Relaxed surfaces of SnHg2Ag2Zr15 (P42/m)

Miller indices refer to the conventional cell with roughly a = 12.4 Å, c = 5.6 Å. A slab's termination, or an adsorbate's site, needn't be the most stable one. Unless it was free, the lattice is the bulk crystal's, which may come from another functional.

A (201) slab (12 Ag, 12 Hg, 6 Sn and 90 Zr atoms), relaxed in r2SCAN+rVV10 with the first 42 atoms held:
120
Lattice="12.4131 0 0 0 16.6629 0 0 0 27.2158" pbc="T T F"
Ag 7.448 0.924 11.435
Zr 4.978 2.764 11.64
Zr 2.507 0.474 11.838
Zr 2.488 8.827 11.818
Zr 5.591 12.967 11.841
Ag 8.676 12.969 11.84
Zr 11.764 12.963 11.845
Zr 0 6.489 12.047
Hg 9.924 8.329 12.264
Zr 7.435 10.202 12.441
Zr 4.958 7.899 12.649
Zr 1.895 3.708 12.672
Zr 8.072 3.694 12.685
Hg 11.187 3.707 12.673
Zr 4.964 16.206 12.671
Zr 2.504 13.899 12.86
Sn 0 15.747 13.082
Zr 9.91 0.932 13.304
Zr 7.456 6.932 13.515
Hg 1.226 11.124 13.492
Zr 4.341 11.137 13.48
Zr 10.518 11.123 13.493
Zr 7.45 15.288 13.493
Zr 4.978 4.629 13.724
Hg 2.49 6.502 13.9
Zr 0 8.343 14.117
Zr 0.649 1.869 14.319
Ag 3.737 1.863 14.325
Zr 6.822 1.864 14.323
Zr 9.925 6.004 14.346
Zr 9.906 14.357 14.327
Zr 7.435 12.067 14.524
Ag 4.966 13.907 14.729
Zr 2.504 15.765 14.943
Zr 3.101 9.273 15.149
Zr 0.005 5.106 15.151
Sn 6.207 9.27 15.152
Zr 9.312 9.266 15.155
Zr 12.409 13.433 15.154
Zr 9.91 2.774 15.361
Ag 7.448 4.632 15.575
Zr 4.978 6.472 15.781
Zr 4.868 15.45 7.776
Zr 11.78 9.385 7.94
Zr 5.736 9.463 7.919
Zr 2.358 13.65 7.946
Ag 8.756 9.173 7.961
Zr 12.185 2.54 8.069
Zr 2.137 5.134 8.065
Hg 9.945 4.545 8.25
Zr 7.429 6.354 8.325
Zr 2.027 0.116 8.54
Zr 4.891 4.308 8.479
Zr 4.925 12.498 8.521
Hg 11.231 16.518 8.603
Zr 8.225 0.165 8.652
Zr 2.619 10.147 8.698
Sn 0.027 12.043 8.935
Zr 9.9 13.749 9.105
Zr 4.374 7.376 9.202
Hg 1.195 7.515 9.321
Zr 7.36 3.3 9.387
Zr 10.587 7.374 9.372
Zr 7.424 11.556 9.394
Zr 5.08 0.906 9.563
Hg 2.54 2.763 9.718
Zr 0.026 4.55 10.008
Zr 6.878 14.771 10.128
Zr 9.902 2.285 10.239
Zr 9.93 10.682 10.228
Zr 0.665 14.812 10.18
Ag 3.747 14.838 10.292
Zr 7.365 8.326 10.414
Ag 4.938 10.195 10.629
Zr 2.484 12.081 10.788
Zr 0.033 1.387 10.998
Zr 3.07 5.601 10.987
Sn 6.166 5.568 10.994
Zr 9.259 5.605 10.996
Zr 0.02 9.772 11.012
Zr 9.876 15.7 11.191
Zr 2.481 12.526 15.932
Zr 11.794 0.012 16.038
Zr 2.454 4.178 15.967
Zr 5.623 16.627 15.985
Ag 8.71 16.655 15.985
Zr 12.377 10.178 16.18
Hg 9.921 12.051 16.364
Zr 7.472 13.9 16.622
Zr 4.995 3.238 16.747
Hg 11.181 7.398 16.729
Zr 1.866 7.418 16.803
Zr 8.029 7.354 16.829
Zr 4.956 11.622 16.761
Zr 2.448 1.049 16.98
Sn 12.404 2.829 17.26
Zr 9.839 4.687 17.459
Zr 7.554 2.268 17.588
Zr 4.32 14.818 17.597
Zr 7.448 10.701 17.662
Hg 1.259 14.697 17.683
Zr 10.502 14.851 17.716
Zr 4.901 8.517 17.872
Hg 2.422 10.243 17.985
Ag 3.651 5.678 18.298
Zr 12.245 12.106 18.277
Zr 6.637 5.399 18.391
Zr 9.999 9.723 18.435
Zr 10.018 1.337 18.508
Zr 0.488 5.522 18.505
Ag 4.953 1.014 18.647
Zr 7.502 15.853 18.619
Zr 2.682 3.081 18.912
Zr 0.337 0.409 18.965
Zr 0.202 8.669 19.072
Zr 3.113 12.778 19.072
Zr 9.12 12.773 19.174
Zr 10.091 6.785 19.342
Sn 6.12 13.058 19.258
Ag 7.476 8.276 19.457

A (310) slab (12 Ag, 12 Hg, 6 Sn and 90 Zr atoms), relaxed in r2SCAN+rVV10 with the first 40 atoms held:
120
Lattice="5.558 0 0 0 39.2538 0 0 0 25.8367" pbc="T T F"
Zr 2.779 26.492 11.43
Zr 0 28.444 11.425
Zr 2.779 2.915 11.47
Zr 0 4.902 11.454
Zr 2.779 10.799 11.452
Zr 0 12.761 11.459
Zr 2.779 18.675 11.453
Zr 0 20.633 11.45
Zr 2.779 34.346 11.46
Zr 0 36.312 11.485
Zr 1.398 7.875 12.442
Zr 4.16 7.875 12.442
Zr 1.398 15.678 12.431
Zr 4.16 15.678 12.431
Zr 1.381 23.558 12.412
Zr 4.177 23.558 12.412
Zr 1.39 31.403 12.436
Zr 4.169 31.403 12.436
Zr 1.381 39.248 12.46
Zr 4.177 39.248 12.46
Zr 0 2.919 13.422
Zr 2.779 4.877 13.419
Zr 0 10.792 13.413
Zr 2.779 12.753 13.421
Zr 0 18.651 13.418
Zr 2.779 20.638 13.402
Zr 0 26.495 13.388
Zr 2.779 28.46 13.412
Zr 0 34.362 13.447
Zr 2.779 36.314 13.442
Ag 2.779 1.95 14.403
Sn 0 5.888 14.399
Ag 2.779 9.826 14.394
Ag 0 13.734 14.386
Hg 2.779 17.677 14.387
Hg 0 21.601 14.411
Sn 2.779 25.515 14.399
Hg 0 29.429 14.386
Hg 2.779 33.353 14.41
Ag 0 37.296 14.411
Zr 0 16.916 7.612
Zr 2.779 30.215 7.646
Zr 2.779 38.038 7.599
Zr 0 1.237 7.653
Zr 2.779 6.668 7.672
Zr 0 9.04 7.716
Zr 2.779 14.443 7.736
Zr 2.779 22.361 7.738
Zr 0 24.742 7.698
Zr 0 32.601 7.678
Zr 1.39 3.934 8.509
Zr 4.168 3.934 8.509
Zr 1.385 11.755 8.539
Zr 4.173 11.755 8.539
Zr 1.397 19.605 8.524
Zr 4.161 19.605 8.524
Zr 1.388 27.489 8.503
Zr 4.17 27.489 8.503
Zr 1.383 35.348 8.517
Zr 4.175 35.348 8.517
Zr 2.779 0.988 9.375
Zr 0 6.851 9.428
Zr 2.779 8.84 9.425
Zr 0 14.708 9.408
Zr 2.779 16.693 9.379
Zr 0 22.583 9.432
Zr 2.779 24.565 9.405
Zr 0 30.404 9.383
Zr 2.779 32.386 9.417
Zr 0 38.26 9.354
Hg 0 1.944 10.499
Hg 2.779 5.882 10.52
Ag 0 9.805 10.519
Ag 2.779 13.737 10.514
Sn 0 17.665 10.487
Ag 2.779 21.609 10.506
Ag 0 25.519 10.491
Hg 2.779 29.455 10.502
Hg 0 33.362 10.517
Sn 2.779 37.295 10.482
Zr 2.779 14.752 15.346
Zr 0 0.944 15.401
Zr 2.779 6.91 15.386
Zr 0 8.803 15.379
Zr 0 16.65 15.373
Zr 2.779 22.617 15.37
Zr 2.779 30.424 15.436
Zr 0 32.344 15.368
Zr 2.779 38.314 15.404
Zr 0 24.513 15.46
Zr 1.394 3.898 16.31
Zr 4.164 3.898 16.31
Zr 1.405 11.796 16.303
Zr 4.153 11.796 16.303
Zr 1.387 19.637 16.314
Zr 4.171 19.637 16.314
Zr 1.393 27.47 16.311
Zr 4.165 27.47 16.311
Zr 1.373 35.329 16.351
Zr 4.185 35.329 16.351
Zr 2.779 1.134 17.338
Zr 2.779 24.701 17.348
Zr 0 38.196 17.344
Zr 0 6.669 17.371
Zr 2.779 8.902 17.363
Zr 0 14.479 17.384
Zr 2.779 16.686 17.391
Zr 0 22.431 17.389
Zr 0 30.359 17.365
Zr 2.779 32.613 17.379
Hg 0 9.777 18.108
Hg 0 17.574 18.103
Ag 2.779 29.421 18.136
Ag 2.779 37.37 18.112
Ag 0 1.976 18.153
Hg 2.779 5.875 18.19
Sn 2.779 13.743 18.212
Hg 2.779 21.665 18.154
Ag 0 25.624 18.186
Sn 0 33.319 18.234

A (121) slab (12 Ag, 12 Hg, 6 Sn and 90 Zr atoms), relaxed in r2SCAN+rVV10 with the first 40 atoms held:
120
Lattice="13.6006 0 0 4.5426 16.0317 0 0 0 25.8286" pbc="T T F"
Zr 4 0.809 11.429
Zr 9.65 3.992 11.446
Zr 5.11 7.223 11.443
Zr 8.508 7.227 11.441
Zr 14.164 10.444 11.428
Zr 9.67 13.645 11.435
Zr 13.052 13.633 11.443
Zr 0.558 0.811 11.464
Zr 13.046 3.997 11.458
Zr 3.949 10.442 11.45
Zr 9.073 0.808 12.429
Zr 6.831 2.411 12.415
Zr 4.547 4.018 12.422
Zr 2.272 5.597 12.447
Zr 13.619 7.2 12.441
Zr 11.339 8.851 12.409
Zr 9.085 10.454 12.403
Zr 6.81 12.033 12.428
Zr 4.526 13.64 12.435
Zr 15.884 15.243 12.421
Zr 1.686 2.406 13.416
Zr 11.905 2.418 13.407
Zr 7.408 5.609 13.4
Zr 10.793 5.607 13.422
Zr 2.848 8.824 13.409
Zr 6.246 8.828 13.407
Zr 11.912 12.054 13.392
Zr 15.307 12.059 13.404
Zr 7.357 15.242 13.421
Zr 10.799 15.24 13.386
Ag 13.597 0.015 14.393
Sn 4.543 1.615 14.389
Ag 9.089 3.214 14.385
Ag 13.611 4.811 14.397
Hg 4.56 6.415 14.388
Hg 9.086 8.038 14.377
Sn 13.614 9.631 14.389
Hg 4.542 11.224 14.401
Hg 9.068 12.846 14.389
Ag 13.617 14.45 14.38
Zr 6.371 4.188 7.647
Zr 11.774 7.013 7.59
Zr 15.439 7.403 7.65
Zr 7.248 10.242 7.646
Zr 6.377 13.819 7.596
Zr 7.253 0.644 7.7
Zr 10.902 0.974 7.717
Zr 2.708 3.833 7.662
Zr 10.913 10.644 7.709
Zr 16.313 13.45 7.704
Zr 2.255 0.787 8.497
Zr 13.609 2.405 8.528
Zr 11.353 4.022 8.512
Zr 9.08 5.641 8.494
Zr 6.805 7.226 8.489
Zr 4.534 8.83 8.492
Zr 15.865 10.422 8.516
Zr 13.622 12.039 8.531
Zr 11.351 13.653 8.528
Zr 9.074 15.221 8.496
Zr 5.114 2.416 9.397
Zr 8.518 2.414 9.412
Zr 3.985 5.634 9.38
Zr 14.156 5.612 9.379
Zr 9.644 8.808 9.367
Zr 13.04 8.822 9.382
Zr 5.11 12.024 9.392
Zr 8.505 12.05 9.377
Zr 14.174 15.23 9.414
Zr 17.597 15.232 9.397
Ag 6.816 0.024 10.493
Ag 11.339 1.598 10.508
Hg 2.288 3.218 10.501
Hg 6.807 4.818 10.492
Sn 11.34 6.414 10.476
Hg 2.271 8.004 10.503
Hg 6.808 9.636 10.497
Ag 11.337 11.229 10.491
Ag 15.888 12.841 10.501
Sn 6.819 14.441 10.476
Zr 7.418 0.847 15.381
Zr 10.76 0.791 15.392
Zr 2.844 4.048 15.426
Zr 6.255 4.004 15.356
Zr 11.956 7.238 15.394
Zr 15.269 7.169 15.415
Zr 10.764 10.4 15.37
Zr 7.396 10.458 15.36
Zr 6.22 13.638 15.386
Zr 16.452 13.69 15.353
Zr 11.366 4.02 16.241
Zr 11.355 13.664 16.239
Zr 2.252 0.806 16.319
Zr 13.626 2.404 16.256
Zr 9.06 5.594 16.332
Zr 6.821 7.179 16.348
Zr 4.536 8.812 16.288
Zr 13.66 12.073 16.331
Zr 9.071 15.254 16.348
Zr 15.889 10.483 16.363
Zr 8.64 2.596 17.348
Zr 14.117 5.427 17.328
Zr 9.578 8.75 17.329
Zr 17.602 15.316 17.346
Zr 5.06 2.412 17.379
Zr 4.137 5.739 17.387
Zr 13.091 8.933 17.364
Zr 4.994 11.912 17.384
Zr 8.578 12.139 17.355
Zr 14.113 15.105 17.358
Hg 6.856 0.092 18.122
Ag 11.413 1.694 18.108
Ag 2.261 3.182 18.148
Ag 11.346 6.365 18.101
Ag 2.27 7.978 18.095
Hg 6.812 9.651 18.121
Hg 11.329 11.239 18.118
Sn 6.808 4.764 18.24
Sn 15.922 12.899 18.229
Hg 6.752 14.399 18.154
